Relaxed point defects in BiAlB2O6 (R-3)

Each is one defect in a periodic cell, named by the atoms that it adds and removes. Nearby atoms may have rearranged, and its site needn't be the most stable one. Unless it was free, the lattice is the bulk crystal's, which may come from another functional.

One interstitial B atom (Al8B17Bi8O48, charge +3), loosely relaxed in r2SCAN:
81
Lattice="-4.7765 -8.2732 0 -9.5531 0 0 -4.7765 -2.7577 -10.3116" pbc="T T T"
Bi -12.137 -6.984 -10.241
O -8.481 -9.375 -9.005
O -8.873 -4.402 -9.005
O -11.501 -2.753 -8.959
B -16.714 -9.721 -8.864
O -11.026 -8.594 -8.935
O -9.053 -6.751 -8.921
B -9.673 -5.529 -8.923
O -11.04 -5.397 -8.887
O -6.675 -2.701 -8.871
B -11.887 -9.66 -8.829
O -13.232 -9.378 -8.825
O -15.776 -8.708 -8.838
O -13.955 -6.79 -8.767
O -6.242 -5.303 -8.849
B -14.436 -5.501 -8.724
O -13.6 -4.427 -8.66
Al -7.409 -4.186 -7.993
Al -9.526 -8.217 -7.872
Al -14.316 -8.311 -7.753
Al -11.965 -4.139 -7.764
O -10.036 -9.634 -6.803
O -8.061 -7.906 -6.738
O -10.562 -7.051 -6.662
B -7.183 -6.872 -6.72
B -11.912 -6.827 -6.66
O -7.583 -5.548 -6.662
O -10.385 -3.885 -6.664
O -8.148 -3.051 -6.731
O -12.833 -2.787 -6.715
B -9.504 -2.836 -6.708
O -14.699 -9.791 -6.592
O -12.808 -7.904 -6.574
O -15.393 -7.224 -6.568
O -12.434 -5.565 -6.586
B -4.585 -2.481 -6.516
O -5.291 -3.312 -5.595
Bi -12.06 -9.593 -5.307
Bi -16.525 -9.49 -5.235
Bi -14.319 -5.782 -5.155
Bi -9.534 -5.551 -5.218
B -4.924 -2.921 -4.268
O -4.436 -1.531 -4.035
B -9.61 -8.418 -3.848
O -10.935 -8.112 -3.81
O -8.627 -7.476 -3.837
O -13.411 -7.26 -3.756
O -11.599 -5.365 -3.786
O -11.123 -3.023 -3.756
O -6.071 -8.032 -3.69
O -6.64 -5.461 -3.681
B -11.995 -4.062 -3.714
O -8.398 -3.836 -3.707
O -9.052 -1.318 -3.729
B -14.292 -8.314 -3.626
B -7.102 -4.188 -3.577
O -3.887 -3.818 -3.648
O -6.116 -3.107 -3.405
Al -7.188 -7 -2.596
Al -11.957 -6.882 -2.639
Al -9.522 -2.752 -2.583
Al -4.844 -2.9 -1.969
O -10.485 -6.544 -1.601
O -8.23 -5.849 -1.571
B -9.561 -5.53 -1.638
O -7.724 -8.483 -1.546
O -12.42 -8.34 -1.53
O -13.03 -5.744 -1.535
O -9.988 -4.229 -1.531
O -10.583 -1.635 -1.491
B -2.383 -1.453 -1.493
B -7.168 -1.345 -1.463
O -5.672 -6.714 -1.446
B -4.835 -5.635 -1.412
O -8.014 -2.417 -1.428
O -3.226 -2.555 -1.348
O -5.791 -1.552 -1.307
O -5.356 -4.369 -1.171
Bi -9.574 -8.118 -0.049
Bi -11.902 -4.315 -0.004
Bi -9.523 -0.058 -0.003

One interstitial Bi atom (Al8B16Bi9O48, charge +5), loosely relaxed in r2SCAN:
81
Lattice="-4.7765 -8.2732 0 -9.5531 0 0 -4.7765 -2.7577 -10.3116" pbc="T T T"
Bi -14.238 -10.995 -10.282
Bi -16.716 -7.021 -10.279
Bi -12.047 -6.851 -10.282
O -8.494 -9.531 -9.216
O -13.559 -4.457 -9.22
O -6.617 -2.608 -9.22
B -11.854 -9.575 -8.956
O -11.03 -8.489 -8.997
B -14.46 -5.506 -8.952
O -6.258 -5.329 -8.98
O -11.389 -2.78 -8.99
B -16.688 -9.793 -8.947
O -13.201 -9.404 -8.768
O -15.859 -8.717 -8.763
O -13.932 -6.761 -8.768
O -8.995 -6.791 -8.796
B -9.557 -5.533 -8.777
O -10.926 -5.392 -8.793
O -8.751 -4.418 -8.79
Al -14.331 -8.292 -7.808
Al -9.637 -8.203 -7.789
Al -7.213 -4.277 -7.777
Al -11.832 -4.135 -7.784
B -4.79 -2.781 -7.248
O -10.138 -9.813 -7.036
O -5.577 -3.893 -7.013
O -12.984 -2.906 -7.04
B -7.288 -6.996 -6.661
B -11.953 -6.777 -6.663
B -9.437 -2.846 -6.664
O -8.147 -8.055 -6.649
O -10.655 -7.156 -6.594
O -7.602 -5.682 -6.588
O -12.446 -5.503 -6.644
O -10.421 -3.77 -6.591
O -8.09 -3.063 -6.644
O -14.551 -9.748 -6.518
O -12.96 -7.763 -6.52
O -15.483 -7.38 -6.507
Bi -16.364 -9.52 -5.278
Bi -12.236 -9.45 -5.29
Bi -14.395 -5.895 -5.278
Bi -9.562 -5.533 -5.083
Bi -4.755 -2.756 -4.83
O -6.128 -8.036 -3.734
O -13.447 -7.24 -3.735
O -8.728 -7.234 -3.682
O -11.447 -5.399 -3.683
O -8.496 -3.955 -3.693
O -9.105 -1.303 -3.745
B -14.333 -8.283 -3.62
O -10.978 -8.08 -3.622
O -6.641 -5.483 -3.625
O -11.057 -3.025 -3.628
B -9.626 -8.254 -3.512
B -7.163 -4.221 -3.532
B -11.882 -4.11 -3.522
O -3.715 -3.9 -3.358
O -6.285 -3.125 -3.379
O -4.337 -1.285 -3.337
Al -11.929 -6.856 -2.564
Al -7.224 -6.919 -2.559
Al -9.521 -2.817 -2.566
Al -4.78 -2.769 -2.034
O -7.64 -8.381 -1.531
O -12.985 -5.76 -1.534
B -9.558 -5.53 -1.477
O -8.043 -2.448 -1.547
O -12.553 -8.365 -1.382
O -5.606 -6.704 -1.381
O -10.456 -6.58 -1.427
O -8.2 -5.783 -1.428
B -4.759 -5.578 -1.407
O -10.017 -4.227 -1.43
O -10.515 -1.523 -1.385
B -7.225 -1.39 -1.408
B -2.361 -1.351 -1.402
O -5.27 -4.314 -1.191
O -3.2 -2.422 -1.178
O -5.88 -1.586 -1.177
Bi -14.332 -8.289 -0.105

One interstitial Bi atom (Al8B16Bi9O48, charge +2, atomic moments summing to 0.9 μB), relaxed in r2SCAN:
81
Lattice="-4.7765 -8.2732 0 -9.5531 0 0 -4.7765 -2.7577 -10.3116" pbc="T T T"
Bi -14.344 -10.968 -10.299
Bi -11.878 -6.9 -10.203
O -15.448 -5.254 -9.401
O -8.651 -4.508 -9.103
O -6.75 -2.655 -9.147
O -8.526 -9.467 -8.858
O -9.168 -6.871 -8.939
B -14.175 -5.565 -8.944
B -9.545 -5.558 -8.871
B -16.717 -9.656 -8.776
B -11.993 -9.667 -8.841
O -15.866 -8.567 -8.791
O -11.122 -8.613 -8.813
O -13.779 -6.861 -8.753
O -13.308 -4.526 -8.847
O -11.428 -2.658 -8.802
O -13.337 -9.49 -8.71
O -10.874 -5.285 -8.74
Al -6.977 -4.266 -8.404
Al -9.56 -8.334 -7.793
Al -14.344 -8.319 -7.68
Al -11.905 -4.125 -7.722
O -7.458 -5.772 -7.39
O -5.703 -3.85 -7.077
B -7.072 -7.034 -6.93
B -4.811 -2.808 -6.811
O -8.048 -7.957 -6.679
B -11.952 -7 -6.667
O -14.918 -9.758 -6.551
O -10.045 -9.8 -6.642
O -10.602 -7.251 -6.637
O -13.034 -3.098 -6.597
O -12.85 -8.012 -6.512
O -15.328 -7.185 -6.533
O -12.334 -5.675 -6.501
O -10.437 -3.852 -6.542
O -8.238 -2.89 -6.495
B -9.633 -2.75 -6.55
Bi -7.354 -4.627 -5.543
Bi -7.256 -9.614 -5.156
Bi -10.033 -5.715 -5.062
Bi -11.881 -9.514 -5.036
Bi -14.035 -5.594 -5.008
B -14.385 -8.304 -3.66
O -6.163 -8.01 -3.698
O -10.9 -7.855 -3.728
O -13.459 -7.25 -3.666
O -8.668 -7.128 -3.65
O -3.831 -3.774 -3.699
O -11.082 -3.052 -3.708
O -9.079 -1.296 -3.734
B -9.539 -8.183 -3.591
O -11.704 -5.357 -3.592
B -12.036 -4.006 -3.588
O -4.39 -1.215 -3.627
O -8.521 -3.935 -3.453
O -6.36 -2.99 -3.428
O -6.626 -5.339 -3.269
B -7.171 -4.072 -3.175
Al -11.979 -6.884 -2.477
Al -9.581 -2.725 -2.53
Al -4.792 -2.704 -2.465
Al -7.196 -6.888 -2.444
O -10.591 -1.489 -1.597
B -2.398 -1.359 -1.562
O -12.391 -8.372 -1.486
O -7.735 -8.384 -1.499
O -3.208 -2.472 -1.506
O -10.486 -6.52 -1.447
O -13.033 -5.81 -1.422
B -9.587 -5.475 -1.418
B -4.826 -5.542 -1.407
O -10.084 -4.189 -1.418
O -8.077 -2.408 -1.363
B -7.157 -1.397 -1.429
O -5.691 -6.611 -1.303
O -8.256 -5.768 -1.255
O -5.216 -4.228 -1.348
O -5.802 -1.615 -1.309
Bi -11.996 -4.208 -0.079
Bi -9.486 -0.06 -0.065

O in place of one Al atom (Al7B16Bi8O49, charge -4, atomic moments summing to 0.9 μB), loosely relaxed in r2SCAN:
80
Lattice="-4.7765 -8.2732 0 -9.5531 0 0 -4.7765 -2.7577 -10.3116" pbc="T T T"
Bi -11.887 -6.875 -10.303
Bi -7.364 -6.893 -10.308
O -13.468 -4.447 -8.989
O -11.46 -2.639 -8.967
O -11.015 -8.57 -8.873
B -14.361 -5.493 -8.862
O -6.177 -5.299 -8.857
O -6.703 -2.646 -8.9
B -16.658 -9.599 -8.812
B -11.935 -9.618 -8.823
O -13.261 -9.352 -8.847
O -8.453 -9.283 -8.806
O -15.783 -8.564 -8.835
O -13.853 -6.766 -8.84
O -10.92 -5.306 -8.748
O -8.744 -4.383 -8.67
O -9.017 -6.716 -8.597
B -9.567 -5.468 -8.647
Al -11.997 -4.104 -7.797
Al -14.328 -8.225 -7.734
Al -9.542 -8.235 -7.669
Al -7.142 -4.116 -7.742
O -13.004 -2.825 -6.942
B -4.797 -2.709 -6.833
O -14.773 -9.713 -6.684
O -10.114 -9.724 -6.706
O -12.844 -7.903 -6.656
B -12.01 -6.833 -6.657
O -5.601 -3.809 -6.748
B -9.545 -2.712 -6.667
O -15.375 -7.108 -6.631
O -10.643 -7.113 -6.555
B -7.15 -6.894 -6.586
O -12.461 -5.545 -6.647
O -10.466 -3.749 -6.585
O -8.184 -2.978 -6.575
O -8.079 -7.919 -6.478
O -7.621 -5.574 -6.535
Bi -9.553 -5.545 -5.187
Bi -11.935 -9.644 -5.135
Bi -2.493 -1.535 -5.097
Bi -4.849 -5.264 -4.953
O -12.847 -3.721 -4.653
O -6.442 -3.226 -4.17
O -4.356 -1.194 -4.046
O -6.161 -8.026 -3.764
O -6.917 -5.454 -3.757
B -7.348 -4.156 -3.812
B -11.871 -4.082 -3.786
B -14.361 -8.262 -3.721
B -9.574 -8.239 -3.74
O -13.455 -7.222 -3.733
O -8.75 -7.14 -3.658
O -8.703 -3.91 -3.694
O -9.119 -1.297 -3.749
O -10.932 -8.035 -3.63
O -11.481 -5.391 -3.587
O -11.14 -2.996 -3.379
O -4.549 -4.694 -2.768
Al -7.189 -6.869 -2.618
Al -11.942 -6.917 -2.549
Al -9.577 -2.735 -2.495
O -12.475 -8.455 -1.554
O -7.607 -8.311 -1.563
O -5.703 -6.539 -1.556
B -4.694 -5.486 -1.611
O -7.993 -2.538 -1.586
O -10.406 -6.612 -1.424
O -8.206 -5.711 -1.425
B -9.572 -5.509 -1.42
O -10.449 -1.455 -1.403
B -7.171 -1.446 -1.437
O -12.958 -6.069 -1.255
O -10.064 -4.225 -1.338
B -2.267 -1.276 -1.331
O -5.897 -1.657 -1.079
O -3.132 -2.208 -0.903
O -4.986 -4.37 -0.711
Bi -14.205 -8.003 -0.115
Bi -4.711 -0.127 -0.085

Al in place of one O atom (Al9B16Bi8O47, charge -1), loosely relaxed in r2SCAN:
80
Lattice="-4.7765 -8.2732 0 -9.5531 0 0 -4.7765 -2.7577 -10.3116" pbc="T T T"
Bi -16.68 -6.877 -10.304
Bi -9.699 -2.849 -10.308
O -11.29 -8.699 -9.313
B -12.136 -9.762 -9.061
O -8.54 -9.444 -9.136
O -13.498 -9.552 -8.985
O -9.18 -6.885 -9.009
O -6.826 -2.738 -8.993
O -13.865 -6.854 -8.877
B -9.599 -5.563 -8.87
O -10.925 -5.254 -8.908
O -6.118 -5.302 -8.885
O -8.672 -4.565 -8.889
B -16.763 -9.65 -8.85
O -15.958 -8.546 -8.753
B -14.318 -5.565 -8.758
O -11.481 -2.651 -8.788
O -13.469 -4.491 -8.681
Al -9.822 -8.46 -8.365
Al -7.199 -4.138 -7.778
Al -14.377 -8.302 -7.748
Al -11.924 -4.198 -7.678
O -10.031 -9.749 -7.069
B -11.846 -7.067 -6.867
O -12.776 -8.093 -6.825
O -8.223 -2.987 -6.761
B -4.781 -2.758 -6.827
O -12.276 -5.771 -6.651
O -7.599 -5.6 -6.659
O -5.676 -3.784 -6.734
B -9.545 -2.747 -6.69
O -14.825 -9.734 -6.587
O -15.36 -7.149 -6.577
B -7.151 -6.88 -6.586
O -10.455 -3.799 -6.591
O -13.002 -3.015 -6.567
O -8.095 -7.918 -6.411
Al -9.885 -7.572 -5.991
Bi -11.776 -9.391 -5.152
Bi -4.762 -5.379 -5.154
Bi -11.853 -1.439 -5.077
Bi -9.362 -5.203 -5.043
O -5.985 -3.207 -3.998
O -6.123 -8.027 -3.728
O -13.402 -7.172 -3.744
O -6.696 -5.437 -3.729
O -3.583 -3.898 -3.676
B -14.303 -8.22 -3.585
O -8.676 -7.188 -3.581
O -11.31 -5.429 -3.575
B -11.795 -4.158 -3.582
O -10.912 -3.09 -3.631
O -4.226 -1.273 -3.604
B -9.522 -8.26 -3.468
B -6.961 -4.076 -3.536
O -9.051 -1.194 -3.379
O -10.855 -8.111 -3.238
O -8.036 -3.623 -2.889
Al -7.162 -6.907 -2.571
Al -4.777 -2.79 -2.636
Al -11.898 -6.838 -2.481
Al -9.52 -2.685 -2.418
O -5.583 -6.681 -1.555
B -4.773 -5.574 -1.575
O -5.325 -4.312 -1.605
O -12.966 -5.681 -1.501
O -6.081 -1.863 -1.54
B -2.556 -1.389 -1.456
O -7.735 -8.358 -1.426
O -8.174 -5.798 -1.386
B -9.515 -5.514 -1.369
O -3.448 -2.433 -1.373
O -10.781 -1.689 -1.407
B -7.3 -1.288 -1.386
O -12.353 -8.222 -1.279
O -9.958 -4.203 -1.335
O -10.449 -6.498 -1.212
O -8.38 -2.074 -0.986
Bi -7.242 -4.009 -0.263
Bi -9.603 -0.214 -0.049

B in place of one O atom (Al8B17Bi8O47, charge -1), loosely relaxed in r2SCAN:
80
Lattice="-4.7765 -8.2732 0 -9.5531 0 0 -4.7765 -2.7577 -10.3116" pbc="T T T"
Bi -11.942 -6.916 -10.276
O -10.993 -8.697 -9.044
O -9.039 -6.822 -9.036
O -8.472 -9.454 -8.898
O -15.781 -8.663 -8.884
O -13.843 -6.832 -8.866
O -6.134 -5.317 -8.869
O -13.468 -4.463 -8.888
O -8.714 -4.461 -8.882
O -11.446 -2.732 -8.865
O -6.705 -2.731 -8.883
B -16.675 -9.705 -8.828
B -11.91 -9.698 -8.845
O -13.254 -9.425 -8.775
B -9.548 -5.551 -8.836
B -14.331 -5.536 -8.821
O -10.914 -5.387 -8.722
Al -9.492 -8.287 -7.834
Al -7.193 -4.179 -7.756
Al -14.329 -8.3 -7.7
Al -12.007 -4.163 -7.717
O -10.096 -9.719 -6.652
O -7.909 -8.075 -6.715
B -7.125 -6.946 -6.717
O -7.636 -5.675 -6.705
O -12.71 -5.589 -6.675
O -13.026 -2.951 -6.652
B -9.618 -2.823 -6.661
B -4.831 -2.731 -6.683
O -14.85 -9.793 -6.61
O -15.322 -7.115 -6.633
B -10.545 -6.981 -6.613
B -12.144 -6.855 -6.565
O -10.525 -3.854 -6.6
O -5.703 -3.797 -6.643
O -8.263 -3.058 -6.638
O -12.952 -7.975 -6.445
Bi -11.949 -1.406 -5.16
Bi -9.5 -5.516 -5.147
Bi -4.873 -5.435 -5.137
Bi -7.245 -1.456 -5.121
O -6.137 -3.095 -3.756
B -9.571 -8.287 -3.657
B -14.345 -8.192 -3.654
O -10.937 -8.084 -3.723
O -6.153 -7.997 -3.737
O -8.707 -7.223 -3.677
O -13.48 -7.129 -3.68
O -11.429 -5.415 -3.672
O -3.68 -3.878 -3.707
O -11.009 -3.054 -3.657
O -4.276 -1.285 -3.668
O -6.748 -5.396 -3.643
B -11.878 -4.124 -3.643
B -7.114 -4.067 -3.565
O -9.073 -1.2 -3.643
O -8.378 -3.668 -3.482
Al -11.938 -6.863 -2.609
Al -7.188 -6.882 -2.588
Al -4.734 -2.753 -2.579
Al -9.519 -2.697 -2.519
O -7.652 -8.367 -1.469
O -5.643 -6.586 -1.507
O -10.432 -6.546 -1.477
O -12.98 -5.72 -1.467
B -9.537 -5.499 -1.502
B -4.787 -5.508 -1.532
O -5.28 -4.224 -1.507
B -2.39 -1.38 -1.492
O -12.381 -8.297 -1.444
O -8.192 -5.777 -1.399
O -9.979 -4.202 -1.446
O -3.249 -2.453 -1.437
O -10.588 -1.589 -1.438
O -5.781 -1.582 -1.416
B -7.14 -1.321 -1.434
O -8.048 -2.333 -1.31
Bi -14.322 -8.263 -0.017
Bi -9.531 -8.229 -0.006
Bi -11.905 -4.169 -0.028

Bi in place of one O atom (Al8B16Bi9O47, charge +5), loosely relaxed in r2SCAN:
80
Lattice="-4.7765 -8.2732 0 -9.5531 0 0 -4.7765 -2.7577 -10.3116" pbc="T T T"
Bi -9.449 -2.85 -10.277
O -8.433 -9.506 -9.043
B -16.634 -9.714 -8.928
O -13.297 -9.413 -8.896
O -15.814 -8.618 -8.915
O -11.015 -8.628 -8.92
O -6.113 -5.245 -8.901
O -13.471 -4.285 -8.899
O -11.328 -2.699 -8.858
B -11.939 -9.652 -8.803
O -9.116 -6.838 -8.809
B -14.326 -5.32 -8.849
O -13.734 -6.622 -8.662
B -9.609 -5.558 -8.7
O -10.973 -5.369 -8.717
O -8.726 -4.501 -8.688
O -6.734 -2.676 -8.743
Al -9.39 -8.436 -7.982
Al -7.146 -4.166 -7.773
Al -11.968 -4.049 -7.771
Al -14.453 -8.607 -7.728
B -13.068 -6.672 -7.455
O -12.879 -7.898 -6.898
O -10.051 -9.571 -6.668
O -8.118 -7.915 -6.669
B -7.076 -7.028 -6.712
O -12.724 -5.551 -6.735
B -4.77 -2.581 -6.65
O -14.78 -9.953 -6.574
O -15.325 -7.381 -6.636
O -7.325 -5.652 -6.567
B -9.676 -2.995 -6.555
O -12.981 -2.855 -6.647
O -10.565 -4.01 -6.501
O -5.716 -3.609 -6.473
O -8.31 -3.33 -6.355
Bi -11.509 -6.952 -5.351
Bi -7.146 -9.631 -5.096
Bi -8.945 -5.365 -5.088
Bi -5.026 -5.334 -5.126
Bi -7.239 -1.812 -5.13
O -13.239 -7.235 -3.974
B -14.213 -8.272 -3.792
O -5.981 -7.949 -3.736
O -8.589 -7.262 -3.704
O -11.373 -5.472 -3.715
O -6.799 -5.401 -3.694
B -11.914 -4.161 -3.693
O -3.728 -3.965 -3.739
O -11.058 -3.095 -3.676
O -9.016 -1.305 -3.747
O -4.228 -1.33 -3.652
B -9.453 -8.317 -3.571
O -8.473 -3.794 -3.622
O -6.225 -3.096 -3.635
O -10.838 -8.102 -3.534
B -7.142 -4.095 -3.468
Al -7.105 -6.942 -2.546
Al -9.575 -2.747 -2.503
Al -4.692 -2.726 -2.511
Al -11.819 -6.923 -2.348
O -5.557 -6.55 -1.583
B -4.693 -5.505 -1.566
O -7.553 -8.358 -1.454
O -12.892 -5.706 -1.51
O -8.119 -5.716 -1.485
O -5.195 -4.217 -1.48
O -8.017 -2.461 -1.466
O -10.551 -1.63 -1.47
B -7.161 -1.388 -1.461
B -2.341 -1.383 -1.5
O -12.452 -8.37 -1.406
B -9.481 -5.527 -1.426
O -10.01 -4.247 -1.385
O -3.234 -2.427 -1.408
O -5.804 -1.623 -1.419
O -10.33 -6.61 -1.347
Bi -4.854 -8.242 -0.086
Bi -7.001 -4.156 -0.105
Bi -11.919 -4.128 -0.03

Bi in place of one O atom (Al8B16Bi9O47, charge -1), loosely relaxed in r2SCAN:
80
Lattice="-4.7765 -8.2732 0 -9.5531 0 0 -4.7765 -2.7577 -10.3116" pbc="T T T"
Bi -11.953 -6.868 -10.292
Bi -9.508 -2.762 -10.276
O -8.359 -9.467 -9.271
O -11.038 -8.732 -9.148
O -9.128 -6.874 -9.098
B -16.606 -9.751 -8.957
O -15.728 -8.706 -8.973
O -6.82 -2.787 -8.968
B -11.954 -9.741 -8.911
O -13.849 -6.825 -8.896
O -6.143 -5.324 -8.879
O -8.744 -4.534 -8.877
O -13.292 -9.444 -8.823
B -9.603 -5.598 -8.835
B -14.339 -5.536 -8.795
O -13.492 -4.445 -8.783
O -11.407 -2.768 -8.796
O -10.955 -5.406 -8.7
Al -9.4 -8.497 -8.186
Al -14.399 -8.336 -7.764
Al -7.228 -4.2 -7.771
Al -11.974 -4.206 -7.667
O -9.96 -9.966 -7.237
O -7.823 -8.153 -7.024
B -7.139 -6.973 -6.819
B -4.767 -2.885 -6.839
O -15.344 -7.106 -6.655
O -7.693 -5.715 -6.715
O -5.705 -3.89 -6.654
O -8.268 -3.069 -6.67
B -9.619 -2.841 -6.665
O -14.906 -9.833 -6.62
O -13.087 -8.047 -6.57
O -12.789 -5.62 -6.649
B -12.378 -6.896 -6.509
O -10.491 -3.911 -6.549
O -12.978 -3.081 -6.524
Bi -10.327 -7.446 -6.091
Bi -7.183 -9.66 -5.197
Bi -4.926 -5.393 -5.092
Bi -7.209 -1.36 -5.044
Bi -9.309 -5.203 -4.925
O -6.053 -3.097 -3.817
O -6.122 -7.947 -3.734
O -13.408 -7.113 -3.681
O -3.62 -3.853 -3.68
O -10.939 -3.026 -3.729
B -14.314 -8.146 -3.609
O -11.322 -5.367 -3.601
O -6.781 -5.369 -3.642
B -11.828 -4.096 -3.637
O -4.218 -1.244 -3.555
O -8.7 -7.153 -3.495
B -7.031 -4.02 -3.488
O -9.043 -1.147 -3.513
B -9.535 -8.249 -3.446
O -10.891 -8.132 -3.304
O -8.265 -3.606 -3.237
Al -4.726 -2.741 -2.558
Al -7.16 -6.87 -2.531
Al -11.903 -6.829 -2.505
Al -9.52 -2.633 -2.455
B -4.777 -5.502 -1.564
O -5.315 -4.239 -1.569
O -5.598 -6.601 -1.523
O -12.967 -5.645 -1.522
O -10.661 -1.612 -1.466
B -2.445 -1.372 -1.474
O -7.651 -8.348 -1.418
B -9.52 -5.462 -1.413
O -9.978 -4.16 -1.413
O -3.303 -2.439 -1.378
O -12.368 -8.236 -1.283
O -10.432 -6.474 -1.324
O -8.173 -5.739 -1.337
O -5.864 -1.673 -1.344
B -7.181 -1.28 -1.319
O -8.18 -2.207 -1.126
Bi -11.892 -4.181 -0.052
Bi -9.571 -0.105 -0.046

Bi in place of one O atom (Al8B16Bi9O47, charge +2, atomic moments summing to 0.9 μB), loosely relaxed in r2SCAN:
80
Lattice="-4.7765 -8.2732 0 -9.5531 0 0 -4.7765 -2.7577 -10.3116" pbc="T T T"
Bi -11.977 -6.834 -10.289
Bi -14.234 -11.009 -10.234
O -17.881 -9.523 -9.375
O -9.091 -6.818 -9.166
O -11.052 -8.608 -9.09
B -16.582 -9.777 -8.973
B -11.951 -9.656 -8.852
O -15.77 -8.698 -8.867
O -6.773 -2.688 -8.9
O -13.894 -6.818 -8.833
B -9.575 -5.555 -8.849
B -14.351 -5.52 -8.77
O -6.149 -5.269 -8.84
O -13.455 -4.474 -8.796
O -8.732 -4.474 -8.83
O -11.365 -2.785 -8.819
O -13.286 -9.4 -8.743
O -10.921 -5.429 -8.655
Al -9.343 -8.46 -8.437
Al -7.195 -4.127 -7.777
Al -14.393 -8.296 -7.721
Al -11.964 -4.183 -7.704
O -9.921 -9.746 -7.235
O -8.125 -7.916 -7.083
B -7.226 -6.871 -6.828
B -4.757 -2.737 -6.835
O -12.942 -8.016 -6.551
O -15.459 -7.16 -6.642
O -12.497 -5.644 -6.551
O -7.683 -5.589 -6.636
O -5.732 -3.686 -6.6
O -8.31 -3.054 -6.577
O -12.986 -3.006 -6.589
B -9.67 -2.776 -6.643
O -14.894 -9.768 -6.527
B -12.173 -6.933 -6.547
O -10.513 -3.856 -6.546
Bi -10.088 -7.936 -5.734
Bi -4.867 -5.43 -5.12
Bi -2.408 -1.403 -5.057
Bi -9.433 -5.175 -5.037
Bi -7.425 -1.657 -5.016
O -11.023 -3.066 -3.797
B -14.346 -8.169 -3.66
O -6.153 -7.997 -3.697
O -13.447 -7.142 -3.729
O -11.395 -5.404 -3.71
B -11.927 -4.14 -3.694
O -3.717 -3.881 -3.707
O -9.113 -1.215 -3.656
O -6.721 -5.392 -3.627
O -8.394 -3.695 -3.641
O -6.181 -3.044 -3.644
B -7.063 -4.085 -3.532
O -10.887 -8.087 -3.432
O -8.694 -7.161 -3.409
O -4.192 -1.256 -3.361
B -9.501 -8.265 -3.3
Al -7.136 -6.892 -2.469
Al -11.929 -6.839 -2.518
Al -9.537 -2.707 -2.53
Al -4.752 -2.755 -2.442
O -12.954 -5.616 -1.556
O -5.566 -6.618 -1.484
B -9.506 -5.518 -1.46
B -4.767 -5.497 -1.535
O -9.953 -4.213 -1.55
O -5.336 -4.249 -1.494
O -10.622 -1.681 -1.518
B -2.41 -1.422 -1.451
O -12.437 -8.295 -1.395
O -8.078 -2.337 -1.421
B -7.162 -1.308 -1.41
O -7.564 -8.386 -1.346
O -10.446 -6.504 -1.348
O -8.153 -5.752 -1.323
O -3.272 -2.487 -1.318
O -5.827 -1.611 -1.282
Bi -11.813 -4.198 -0.083
Bi -9.609 -0.116 -0.106
